Relaxed structures: R-3c AlF3(10-14) on P-4m2 Ga2AsP(100) [zincblende (110)]

2 cells of AlF3(10-14) on 3 of Ga2AsP(100), with [20-2-1] along [011]; the film is strained by +0.1% and −1.8% in the plane and −0.2% along its normal. The learned potential PET-MAD placed the film on the substrate, for up to three pairs of terminations. DFT then relaxed up to 6 Å on each side of the interface, with the rest of the substrate held and the rest of the film rigid, and the same atoms of each slab alone.

The interface (32 Al, 18 As, 96 F, 36 Ga and 18 P atoms), relaxed in r2SCAN+rVV10:
200
Lattice="3.9122 5.5611 0 -7.8245 5.5611 0 0 0 57.6" pbc="T T F"
As 0 0.17 7.131
As -3.912 5.731 7.131
As 0 5.731 7.131
Ga -5.869 4.547 7.867
Ga -1.956 4.547 7.867
Ga 1.956 4.547 7.867
Ga 0.007 1.435 9.253
Ga -3.906 6.996 9.253
Ga 0.007 6.996 9.253
P -1.951 2.784 9.4
P -5.863 8.345 9.4
P -1.951 8.345 9.4
As 0.004 0.038 11.293
As -3.908 5.599 11.293
As 0.004 5.599 11.293
Ga -1.952 4.15 11.351
Ga 1.96 4.15 11.351
Ga -1.952 9.711 11.351
Ga 0 1.439 13.278
P -1.956 2.781 13.278
P 1.956 2.781 13.278
Ga -3.912 7 13.278
Ga 0 7 13.278
P -1.956 8.342 13.278
As 0 0 15.234
Ga -1.956 4.122 15.234
Ga 1.956 4.122 15.234
As -3.912 5.561 15.234
As 0 5.561 15.234
Ga -1.956 9.683 15.234
Ga 0 1.439 17.19
P -1.956 2.781 17.19
P 1.956 2.781 17.19
Ga -3.912 7 17.19
Ga 0 7 17.19
P -1.956 8.342 17.19
As 0 0 19.146
Ga -1.956 4.122 19.146
Ga 1.956 4.122 19.146
As -3.912 5.561 19.146
As 0 5.561 19.146
Ga -1.956 9.683 19.146
Ga 0 1.439 21.103
P -1.956 2.781 21.103
P 1.956 2.781 21.103
Ga -3.912 7 21.103
Ga 0 7 21.103
P -1.956 8.342 21.103
As 0 0 23.059
Ga -1.956 4.122 23.059
Ga 1.956 4.122 23.059
As -3.912 5.561 23.059
As 0 5.561 23.059
Ga -1.956 9.683 23.059
Ga -0.003 1.429 24.994
P -1.957 2.766 24.955
Ga -3.918 7.045 24.993
Ga 0.011 6.983 25.028
P 1.935 2.798 25.07
P -1.934 8.366 25.061
Ga -1.976 4.114 26.87
As -3.88 5.609 26.935
As -3.944 11.068 26.924
Ga -5.837 4.186 27.038
As -0.008 5.522 27.004
Ga 1.935 4.068 27.132
Ga -0.143 1.644 28.596
Ga 0.024 7.298 28.624
Ga -3.839 7.177 28.762
P -1.999 3.004 28.865
P -5.896 8.236 29.146
P -1.921 8.527 29.096
F 3.215 5.778 30.039
F -3.712 5.847 30.313
F 0.003 6.929 30.744
F -0.323 3.394 30.955
Al 1.166 2.966 31.609
F -3.362 3.815 31.592
Al -0.849 8.233 31.568
F 0.713 1.188 31.742
F 1.799 4.645 31.709
Al 3.131 5.798 31.74
Al -2.834 5.493 31.752
F -2.289 7.188 31.758
F -5.167 7.952 32.547
F -1.756 9.533 32.512
F -1.731 1.402 32.607
F -1.36 5.073 32.602
F -3.818 5.859 33.147
F -4.031 10.384 33.052
F -0.225 7.63 33.177
F 0.354 3.184 33.279
F -2.123 3.313 34.142
Al -0.671 4.359 34.129
F 0.713 5.49 34.11
F -6.048 6.068 34.104
Al -4.649 7.17 34.1
Al 1.222 7.191 34.134
F -3.201 8.215 34.11
Al -2.626 9.908 34.079
F -1.233 1.121 35.087
F -5.116 3.896 35.072
F -1.621 5.584 35.089
F -5.541 8.366 35.092
F -4.005 6.377 35.604
F 0.318 7.481 35.649
F -3.602 10.271 35.576
F -0.101 3.623 35.667
F 0.808 1.426 36.604
Al 1.348 3.125 36.6
F -3.104 4.207 36.604
F 1.886 4.824 36.594
Al -2.564 5.905 36.6
Al 3.304 5.905 36.6
F -2.026 7.605 36.594
Al -0.609 8.686 36.6
F -1.54 1.529 37.589
F -5.452 4.309 37.589
F -1.135 5.422 37.59
F -5.047 8.203 37.59
F 0.404 3.444 38.1
F -3.508 6.225 38.1
F -0.003 7.893 38.101
F -3.915 10.674 38.101
Al -2.484 1.849 39.09
F -1.945 3.549 39.084
Al -6.396 4.629 39.09
Al -0.528 4.63 39.09
F 0.889 5.711 39.094
F -5.857 6.329 39.084
Al -4.44 7.41 39.09
F -3.023 8.492 39.094
F -1.054 1.366 40.08
F -4.967 4.147 40.08
F -1.459 5.814 40.079
F -5.371 8.595 40.079
F 0.077 3.837 40.591
F -3.835 6.617 40.591
F 0.485 7.73 40.59
F -3.428 10.51 40.59
Al -0.447 0.573 41.58
F 0.969 1.655 41.584
Al -4.36 3.354 41.58
Al 1.509 3.354 41.579
F -2.943 4.436 41.584
F 2.048 5.053 41.574
Al -2.403 6.134 41.579
F -1.865 7.834 41.574
F -1.379 1.758 42.569
F -5.291 4.538 42.569
F -0.974 5.652 42.57
F -4.886 8.432 42.57
F 0.565 3.673 43.08
F -3.347 6.454 43.08
F 0.158 8.122 43.08
F -3.754 10.903 43.08
Al -2.323 2.078 44.069
F -1.784 3.778 44.063
Al -6.235 4.859 44.069
Al -0.367 4.859 44.07
F 1.05 5.941 44.074
F -5.696 6.558 44.063
Al -4.279 7.639 44.07
F -2.862 8.721 44.074
F -0.87 1.594 45.043
F -4.783 4.374 45.043
F -1.304 6.069 45.046
F -5.216 8.85 45.046
F -3.24 2.385 45.595
F 0.22 4.086 45.596
F -7.152 5.166 45.595
F -3.692 6.866 45.596
F 1.161 1.906 46.538
F -2.751 4.686 46.538
F 2.217 5.322 46.534
F -1.696 8.102 46.534
Al -0.249 0.808 46.559
Al -4.161 3.588 46.559
Al 1.661 3.621 46.561
Al -2.251 6.402 46.561
F -1.123 2.041 47.507
F -5.035 4.822 47.507
F -0.807 5.991 47.523
F -4.719 8.771 47.523
F -3.575 2.838 48.121
F 0.757 3.937 48.12
F -7.487 5.618 48.121
F -3.155 6.717 48.12
F -1.614 4.071 48.895
F 1.256 6.21 48.906
F -5.527 6.852 48.895
F -2.656 8.991 48.906
Al -2.066 2.337 48.977
Al -5.978 5.117 48.977
Al -0.215 5.183 48.988
Al -4.127 7.964 48.988
F -1.26 2.122 50.401
F -5.172 4.902 50.401
F -0.667 5.822 50.439
F -4.579 8.602 50.439

The strained slab of R-3c AlF3(10-14) alone (32 Al and 96 F atoms), relaxed in r2SCAN+rVV10:
128
Lattice="3.9122 5.5611 0 -7.8245 5.5611 0 0 0 33.6" pbc="T T F"
F -3.561 5.87 6.778
F -4.216 10.513 6.786
F 0.162 3.161 6.896
F -0.173 7.579 6.905
Al 1.074 2.901 8.243
Al 3.144 5.615 8.219
Al -2.789 5.663 8.216
Al -0.734 8.358 8.244
F 0.637 1.164 8.291
F -3.276 3.937 8.303
F 1.681 4.579 8.3
F -2.223 7.363 8.283
F -1.738 1.299 9.085
F -5.637 4.066 9.071
F -1.294 5.162 9.084
F -5.227 7.951 9.073
F 0.164 3.174 9.726
F -3.752 5.974 9.668
F -0.18 7.586 9.729
F -4.073 10.365 9.67
F -6.033 6.093 10.65
Al -4.63 7.195 10.632
Al -2.63 9.944 10.633
F -2.128 3.317 10.668
Al -0.717 4.412 10.653
F 0.725 5.465 10.673
Al 1.281 7.164 10.654
F -3.193 8.25 10.653
F -1.194 1.133 11.609
F -5.11 3.908 11.606
F -1.635 5.615 11.61
F -5.552 8.389 11.606
F -4.004 6.404 12.147
F -3.576 10.28 12.149
F -0.101 3.627 12.169
F 0.344 7.493 12.172
F 0.814 1.442 13.136
Al 1.354 3.141 13.131
F -3.098 4.223 13.136
F 1.892 4.84 13.125
Al -2.558 5.921 13.131
Al 3.31 5.921 13.132
F -2.02 7.621 13.125
Al -0.603 8.702 13.132
F -1.534 1.545 14.121
F -5.446 4.325 14.121
F -1.129 5.438 14.122
F -5.041 8.219 14.122
F 0.41 3.46 14.632
F -3.502 6.241 14.632
F 0.003 7.909 14.632
F -3.909 10.69 14.632
Al -2.478 1.865 15.621
F -1.939 3.565 15.615
Al -6.39 4.646 15.621
Al -0.522 4.646 15.621
F 0.895 5.727 15.626
F -5.851 6.345 15.615
Al -4.434 7.426 15.621
F -3.017 8.508 15.626
F -1.048 1.382 16.612
F -4.961 4.163 16.612
F -1.453 5.83 16.611
F -5.365 8.611 16.611
F 0.083 3.853 17.122
F -3.829 6.634 17.122
F 0.491 7.746 17.122
F -3.422 10.526 17.122
Al -0.441 0.59 18.111
F 0.975 1.671 18.115
Al -4.354 3.37 18.111
Al 1.515 3.37 18.111
F -2.937 4.452 18.115
F 2.054 5.069 18.105
Al -2.397 6.15 18.111
F -1.859 7.85 18.105
F -1.373 1.774 19.101
F -5.285 4.554 19.101
F -0.968 5.668 19.102
F -4.88 8.448 19.102
F 0.571 3.689 19.611
F -3.341 6.47 19.611
F 0.164 8.138 19.612
F -3.748 10.919 19.612
Al -2.317 2.094 20.601
F -1.778 3.794 20.595
Al -6.229 4.875 20.601
Al -0.361 4.875 20.601
F 1.056 5.957 20.605
F -5.69 6.574 20.595
Al -4.273 7.655 20.601
F -2.856 8.737 20.605
F -0.864 1.61 21.575
F -4.777 4.39 21.575
F -1.298 6.085 21.577
F -5.21 8.866 21.577
F -3.234 2.401 22.127
F 0.226 4.102 22.127
F -7.146 5.182 22.127
F -3.686 6.883 22.127
Al -0.243 0.824 23.091
F 1.167 1.922 23.07
Al -4.155 3.604 23.091
Al 1.667 3.637 23.092
F -2.745 4.702 23.07
F 2.223 5.338 23.066
Al -2.245 6.418 23.092
F -1.69 8.118 23.066
F -1.117 2.057 24.039
F -5.029 4.838 24.039
F -0.801 6.007 24.055
F -4.713 8.787 24.055
F -3.569 2.854 24.652
F 0.763 3.953 24.652
F -7.481 5.634 24.652
F -3.149 6.733 24.652
F -1.608 4.087 25.427
F 1.262 6.226 25.437
F -5.521 6.868 25.427
F -2.65 9.007 25.437
Al -2.06 2.353 25.509
Al -5.972 5.133 25.509
Al -0.209 5.199 25.52
Al -4.121 7.98 25.52
F -1.254 2.138 26.933
F -5.166 4.918 26.933
F -0.661 5.838 26.971
F -4.573 8.618 26.971

The interface (32 Al, 18 As, 96 F, 36 Ga and 18 P atoms), relaxed in r2SCAN+rVV10:
200
Lattice="3.9122 5.5611 0 -7.8245 5.5611 0 0 0 57.6" pbc="T T F"
As 0 0.17 7.052
As -3.912 5.731 7.052
As 0 5.731 7.052
Ga -5.869 4.547 7.787
Ga -1.956 4.547 7.787
Ga 1.956 4.547 7.787
Ga 0.007 1.435 9.174
Ga -3.906 6.996 9.174
Ga 0.007 6.996 9.174
P -1.951 2.784 9.321
P -5.863 8.345 9.321
P -1.951 8.345 9.321
As 0.004 0.038 11.213
As -3.908 5.599 11.213
As 0.004 5.599 11.213
Ga -1.952 4.15 11.271
Ga 1.96 4.15 11.271
Ga -1.952 9.711 11.271
Ga 0 1.439 13.198
P -1.956 2.781 13.198
P 1.956 2.781 13.198
Ga -3.912 7 13.198
Ga 0 7 13.198
P -1.956 8.342 13.198
As 0 0 15.155
Ga -1.956 4.122 15.155
Ga 1.956 4.122 15.155
As -3.912 5.561 15.155
As 0 5.561 15.155
Ga -1.956 9.683 15.155
Ga 0 1.439 17.111
P -1.956 2.781 17.111
P 1.956 2.781 17.111
Ga -3.912 7 17.111
Ga 0 7 17.111
P -1.956 8.342 17.111
As 0 0 19.067
Ga -1.956 4.122 19.067
Ga 1.956 4.122 19.067
As -3.912 5.561 19.067
As 0 5.561 19.067
Ga -1.956 9.683 19.067
Ga 0 1.439 21.023
P -1.956 2.781 21.023
P 1.956 2.781 21.023
Ga -3.912 7 21.023
Ga 0 7 21.023
P -1.956 8.342 21.023
As 0 0 22.979
Ga -1.956 4.122 22.979
Ga 1.956 4.122 22.979
As -3.912 5.561 22.979
As 0 5.561 22.979
Ga -1.956 9.683 22.979
Ga -0.022 1.426 24.909
P -1.95 2.794 24.9
Ga -3.93 7.036 24.912
Ga 0.015 7.008 24.941
P 1.915 2.786 24.984
P -1.95 8.362 24.983
Ga -1.924 4.167 26.816
As 3.834 5.466 26.815
As -3.896 5.581 26.842
As 0.017 5.601 26.939
Ga 1.872 4.046 27.045
Ga -5.862 4.179 26.968
Ga -0.18 1.583 28.485
Ga -3.899 7.194 28.609
Ga 0.072 7.397 28.568
P -1.918 3.085 28.841
P 1.846 2.629 29.026
P -1.979 8.483 29.01
F 3.358 5.642 29.958
F -3.704 6.07 30.214
F 0.311 7.381 30.655
F 0.178 4.421 30.794
F -0.356 1.888 31.529
Al 1.027 3.113 31.461
F -4.303 4.239 31.51
Al -1.03 8.155 31.468
Al -3.009 5.399 31.632
Al 2.984 5.757 31.621
F -1.688 6.512 31.552
F 2.559 4.037 31.678
F -5.863 7.293 32.385
F -2.452 8.796 32.429
F -2.006 4.257 32.497
F 1.549 6.145 32.518
F -3.636 6.326 32.977
F -3.778 10.93 32.964
F 0.439 3.603 33.142
F -0.139 7.96 33.059
Al -1.043 4.038 34.026
F -5.512 5.15 33.97
F -0.544 5.742 34
Al 0.855 6.85 34.03
Al -5.039 6.885 33.956
F -4.431 8.565 33.992
Al -3 9.617 33.97
F -1.621 2.357 34.059
F -2.514 4.541 34.974
F 1.791 5.64 34.984
F -6.449 7.335 34.959
F -2.096 8.433 34.969
F -4.062 6.523 35.465
F 0.271 7.627 35.534
F -3.658 10.424 35.463
F -0.157 3.759 35.556
F -0.636 1.469 36.49
Al 0.781 2.551 36.486
F 2.198 3.632 36.48
F -4.548 4.25 36.49
Al -3.131 5.332 36.486
Al 2.737 5.332 36.486
F -1.714 6.413 36.48
Al -1.175 8.112 36.486
F -2.2 4.147 37.475
F 1.307 5.815 37.476
F -6.112 6.928 37.475
F -2.605 8.595 37.476
F 0.175 3.344 37.987
F -3.737 6.124 37.987
F -0.232 7.793 37.986
F -4.144 10.573 37.986
F -1.795 2.127 38.97
Al -1.256 3.827 38.975
F -5.707 4.908 38.97
F -0.716 5.526 38.98
Al -5.168 6.607 38.975
Al 0.7 6.607 38.976
F -4.629 8.306 38.98
Al -3.212 9.388 38.976
F -2.685 4.31 39.966
F 1.632 5.423 39.965
F -6.598 7.09 39.966
F -2.281 8.204 39.965
F -0.312 3.507 40.476
F -4.224 6.288 40.476
F 0.095 7.4 40.477
F -3.817 10.181 40.477
F -0.797 1.24 41.47
Al 0.62 2.322 41.466
F 2.037 3.403 41.46
F -4.709 4.021 41.47
Al -3.292 5.102 41.466
Al 2.576 5.103 41.465
F -1.875 6.184 41.46
Al -1.337 7.883 41.465
F -2.361 3.918 42.455
F 1.146 5.585 42.456
F -6.273 6.699 42.455
F -2.766 8.366 42.456
F 0.014 3.115 42.966
F -3.898 5.895 42.966
F -0.393 7.564 42.966
F -4.305 10.344 42.966
F -1.956 1.898 43.95
F -5.868 4.679 43.95
Al -1.417 3.598 43.955
F -0.878 5.296 43.96
Al -5.329 6.378 43.955
Al 0.539 6.378 43.956
F -4.79 8.077 43.96
Al -3.373 9.159 43.956
F 1.483 5.166 44.908
F -2.429 7.947 44.908
F -2.859 4.057 44.954
F -6.771 6.838 44.954
F -0.504 3.29 45.49
F -4.417 6.07 45.49
F -0.05 7.145 45.487
F -3.962 9.926 45.487
F -0.999 0.994 46.427
F 1.857 3.137 46.412
F -4.911 3.775 46.427
Al 2.408 4.839 46.428
F -2.055 5.917 46.412
Al -1.504 7.62 46.428
Al 0.419 2.082 46.454
Al -3.493 4.862 46.454
F 0.937 5.261 47.344
F -2.975 8.042 47.344
F -2.644 3.656 47.472
F -6.556 6.436 47.472
F -0.18 2.837 48.011
F -4.092 5.618 48.011
F -0.618 7.325 47.986
F -4.53 10.105 47.986
F -2.221 1.646 48.798
F -6.134 4.426 48.798
F -1.155 5.07 48.763
Al 0.347 6.037 48.822
F -5.068 7.85 48.763
Al -3.566 8.818 48.822
Al -1.638 3.347 48.913
Al -5.55 6.128 48.913
F 0.906 5.245 50.164
F -3.006 8.025 50.164
F -1.998 3.472 50.512
F -5.91 6.252 50.512

The strained slab of R-3c AlF3(10-14) alone (32 Al and 96 F atoms), relaxed in r2SCAN+rVV10:
128
Lattice="3.9122 5.5611 0 -7.8245 5.5611 0 0 0 33.6" pbc="T T F"
F 3.714 5.423 6.683
F -3.463 6.35 6.697
F 0.317 3.73 6.822
F -0.031 8.141 6.787
Al 2.941 5.631 8.12
Al -2.993 5.683 8.125
Al -0.927 8.397 8.145
F -0.482 1.796 8.207
Al 0.884 2.942 8.153
F 2.376 3.931 8.187
F -4.397 4.572 8.199
F -1.528 6.717 8.207
F -2.022 4.436 8.991
F 1.446 6.131 8.988
F -5.948 7.231 8.977
F -2.45 8.904 8.976
F 0.335 3.709 9.642
F -3.6 6.491 9.578
F -0.012 8.121 9.626
F -3.921 10.882 9.573
Al -5.044 6.913 10.538
Al -3.043 9.661 10.537
F -1.63 2.417 10.572
Al -1.13 4.132 10.559
F -5.553 5.203 10.555
F -0.572 5.83 10.576
Al 0.869 6.884 10.556
F -4.481 8.607 10.555
F -2.57 4.599 11.514
F 1.788 5.682 11.514
F -6.478 7.385 11.51
F -2.119 8.468 11.509
F -0.194 3.8 12.077
F -4.099 6.576 12.055
F 0.25 7.661 12.075
F -3.669 10.448 12.053
F -0.664 1.509 13.04
Al 0.753 2.591 13.036
F 2.17 3.672 13.03
F -4.576 4.29 13.04
Al -3.159 5.372 13.036
Al 2.709 5.372 13.035
F -1.742 6.453 13.03
Al -1.204 8.152 13.035
F -2.228 4.187 14.025
F 1.279 5.855 14.026
F -6.141 6.968 14.025
F -2.633 8.635 14.026
F 0.147 3.384 14.536
F -3.765 6.165 14.536
F -0.26 7.833 14.536
F -4.172 10.613 14.536
F -1.823 2.167 15.519
Al -1.284 3.867 15.525
F -5.735 4.948 15.519
F -0.745 5.566 15.53
Al -5.196 6.648 15.525
Al 0.672 6.647 15.526
F -4.657 8.346 15.53
Al -3.24 9.428 15.526
F -2.714 4.35 16.516
F 1.603 5.463 16.515
F -6.626 7.13 16.516
F -2.309 8.244 16.515
F -0.34 3.547 17.026
F -4.253 6.328 17.026
F 0.067 7.44 17.026
F -3.845 10.221 17.026
F -0.825 1.28 18.02
Al 0.592 2.362 18.016
F 2.009 3.443 18.009
F -4.737 4.061 18.02
Al -3.321 5.143 18.016
Al 2.547 5.143 18.015
F -1.903 6.224 18.009
Al -1.365 7.923 18.015
F -2.389 3.958 19.005
F 1.118 5.626 19.006
F -6.302 6.739 19.005
F -2.794 8.406 19.006
F -0.014 3.155 19.516
F -3.926 5.935 19.516
F -0.421 7.604 19.516
F -4.333 10.384 19.516
F -1.984 1.938 20.499
Al -1.445 3.638 20.505
F -5.896 4.719 20.499
F -0.906 5.337 20.509
Al -5.358 6.418 20.505
Al 0.511 6.418 20.506
F -4.818 8.117 20.509
Al -3.401 9.199 20.506
F -2.887 4.098 21.503
F 1.455 5.207 21.458
F -6.8 6.878 21.503
F -2.458 7.987 21.458
F -0.533 3.33 22.04
F -4.445 6.11 22.04
F -0.078 7.186 22.037
F -3.99 9.966 22.037
F -1.027 1.034 22.976
Al 0.391 2.122 23.003
F 1.829 3.177 22.961
F -4.939 3.815 22.976
Al -3.522 4.902 23.003
Al 2.38 4.879 22.978
F -2.083 5.957 22.961
Al -1.532 7.66 22.978
F 0.909 5.301 23.894
F -3.003 8.082 23.894
F -2.672 3.696 24.021
F -6.584 6.477 24.021
F -0.646 7.365 24.536
F -4.559 10.145 24.536
F -0.208 2.877 24.561
F -4.12 5.658 24.561
F -2.25 1.686 25.347
F -6.162 4.466 25.347
F -1.184 5.11 25.313
F -5.096 7.89 25.313
Al 0.318 6.077 25.372
Al -3.594 8.858 25.372
Al -1.666 3.387 25.463
Al -5.578 6.168 25.463
F 0.878 5.285 26.714
F -3.034 8.066 26.714
F -2.026 3.512 27.061
F -5.939 6.292 27.061

The interface (32 Al, 18 As, 96 F, 36 Ga and 18 P atoms), relaxed in r2SCAN+rVV10:
200
Lattice="3.9122 5.5611 0 -7.8245 5.5611 0 0 0 57.6" pbc="T T F"
P -1.956 2.947 7.15
P 1.956 2.947 7.15
P -1.956 8.508 7.15
Ga -0.001 1.808 7.691
Ga -3.914 7.369 7.691
Ga -0.001 7.369 7.691
Ga -1.951 4.116 9.218
Ga 1.961 4.116 9.218
Ga -1.951 9.678 9.218
As -3.907 5.553 9.261
As 0.005 5.552 9.261
As -3.907 11.114 9.261
Ga 0.002 1.443 11.232
P -1.955 2.796 11.218
P 1.958 2.796 11.218
Ga -3.91 7.005 11.232
Ga 0.002 7.005 11.232
P -1.955 8.357 11.218
As 0 0 13.179
Ga -1.956 4.122 13.179
Ga 1.956 4.122 13.179
As -3.912 5.561 13.179
As 0 5.561 13.179
Ga -1.956 9.683 13.179
Ga 0 1.439 15.135
P -1.956 2.781 15.135
P 1.956 2.781 15.135
Ga -3.912 7 15.135
Ga 0 7 15.135
P -1.956 8.342 15.135
As 0 0 17.091
Ga -1.956 4.122 17.091
Ga 1.956 4.122 17.091
As -3.912 5.561 17.091
As 0 5.561 17.091
Ga -1.956 9.683 17.091
Ga 0 1.439 19.047
P -1.956 2.781 19.047
P 1.956 2.781 19.047
Ga -3.912 7 19.047
Ga 0 7 19.047
P -1.956 8.342 19.047
As 0 0 21.004
Ga -1.956 4.122 21.004
Ga 1.956 4.122 21.004
As -3.912 5.561 21.004
As 0 5.561 21.004
Ga -1.956 9.683 21.004
Ga 0 1.439 22.96
P -1.956 2.781 22.96
P 1.956 2.781 22.96
Ga -3.912 7 22.96
Ga 0 7 22.96
P -1.956 8.342 22.96
As -0.001 0.008 24.886
Ga 1.967 4.124 24.908
Ga -1.958 4.18 24.88
Ga -1.966 9.69 24.879
As -3.936 5.589 24.983
As 0.021 5.601 24.975
Ga -0.006 1.434 26.84
P -1.916 2.832 26.812
P -1.995 8.305 26.8
P -5.871 8.322 26.874
Ga 0.025 7.088 26.951
Ga -3.932 6.948 27.058
Ga -5.994 4.362 28.447
Ga 1.973 4.511 28.429
Ga -1.86 4.346 28.594
As -0.022 0.241 28.894
As 0.029 5.809 29.041
As -3.925 5.466 29.09
F -2.583 8.511 29.979
F -1.639 3.046 30.198
F 1.939 4.158 30.719
F -6.176 6.267 30.93
F -1.401 1.057 31.589
Al 1.129 5.451 31.568
Al -4.718 5.785 31.614
Al -0.862 2.739 31.707
F -5.171 4.015 31.703
F -0.345 4.443 31.735
F -4.071 7.46 31.672
Al -2.731 8.596 31.683
F -3.221 5.207 32.535
F 0.213 6.768 32.494
F 0.598 2.329 32.594
F -3.683 9.752 32.578
F -2.061 7.626 33.004
F -1.878 3.111 33.086
F 1.738 4.855 33.172
F -5.529 5.986 33.266
Al -0.669 7.148 34.05
F -0.165 0.549 34.134
F -4.091 3.307 34.074
Al -2.692 4.408 34.075
F -1.248 5.456 34.089
Al -6.547 7.166 34.117
F -5.155 8.287 34.095
Al -4.632 9.984 34.117
F 0.329 2.823 35.069
F -3.585 5.601 35.074
F 0.743 6.691 35.058
F -3.174 9.487 35.063
F -2.045 3.608 35.576
F 2.281 4.72 35.631
F -1.645 7.505 35.553
F -5.975 6.422 35.653
F -1.148 1.443 36.581
Al -0.608 3.142 36.577
F -5.06 4.224 36.581
F -0.07 4.842 36.571
Al -4.521 5.923 36.577
Al 1.347 5.923 36.578
F -3.982 7.622 36.571
Al -2.565 8.703 36.578
F 0.821 2.659 37.568
F -3.091 5.44 37.568
F 0.416 7.107 37.567
F -3.496 9.888 37.567
F -1.552 3.462 38.078
F 1.953 5.13 38.078
F -5.465 6.242 38.078
F -1.959 7.911 38.078
F 0.011 0.785 39.061
F -3.901 3.566 39.061
Al -2.484 4.647 39.067
F -1.067 5.729 39.071
Al -6.396 7.428 39.067
Al -0.528 7.428 39.067
F -4.98 8.509 39.071
Al -4.44 10.208 39.067
F 0.497 3.051 40.057
F -3.415 5.832 40.057
F 0.902 6.945 40.058
F -3.011 9.725 40.058
F -1.879 3.854 40.568
F 2.441 4.966 40.567
F -5.791 6.635 40.568
F -1.472 7.747 40.567
F -0.987 1.673 41.561
Al -0.447 3.371 41.557
F -4.899 4.453 41.561
F 0.091 5.071 41.551
Al -4.359 6.152 41.557
Al 1.509 6.152 41.557
F -3.821 7.851 41.551
Al -2.404 8.932 41.557
F 0.982 2.888 42.547
F -2.93 5.669 42.547
F 0.577 7.336 42.547
F -3.335 10.117 42.547
F -1.391 3.691 43.057
F 2.114 5.359 43.058
F -5.303 6.471 43.057
F -1.798 8.14 43.058
F 0.172 1.015 44.041
F -3.74 3.795 44.041
Al -2.323 4.876 44.047
Al -6.235 7.657 44.047
Al -0.367 7.657 44.047
Al -4.279 10.437 44.047
F -0.906 5.958 44.051
F -4.818 8.738 44.051
F 0.652 3.306 45.023
F -3.26 6.087 45.023
F 1.086 7.172 45.02
F -2.827 9.953 45.02
F -1.736 4.103 45.573
F 2.628 5.183 45.573
F -5.648 6.884 45.573
F -1.284 7.964 45.573
F -0.795 1.923 46.516
Al -0.295 3.639 46.538
F -4.707 4.704 46.516
F 0.26 5.339 46.511
Al -4.207 6.419 46.538
Al 1.707 6.386 46.536
F -3.652 8.12 46.511
Al -2.205 9.167 46.536
F 1.149 3.227 47.5
F -2.763 6.008 47.5
F 0.833 7.62 47.485
F -3.079 10.4 47.485
F -1.199 3.954 48.098
F 2.293 5.636 48.098
F -5.111 6.735 48.098
F -1.619 8.416 48.098
F 0.342 1.308 48.873
F -3.571 4.088 48.873
F -0.7 6.228 48.883
F -4.613 9.008 48.883
Al -2.171 5.201 48.965
Al -0.11 7.915 48.955
Al -6.084 7.981 48.965
Al -4.022 10.696 48.955
F 1.289 3.059 50.417
F -2.623 5.839 50.417
F 0.696 7.7 50.379
F -3.216 10.481 50.379
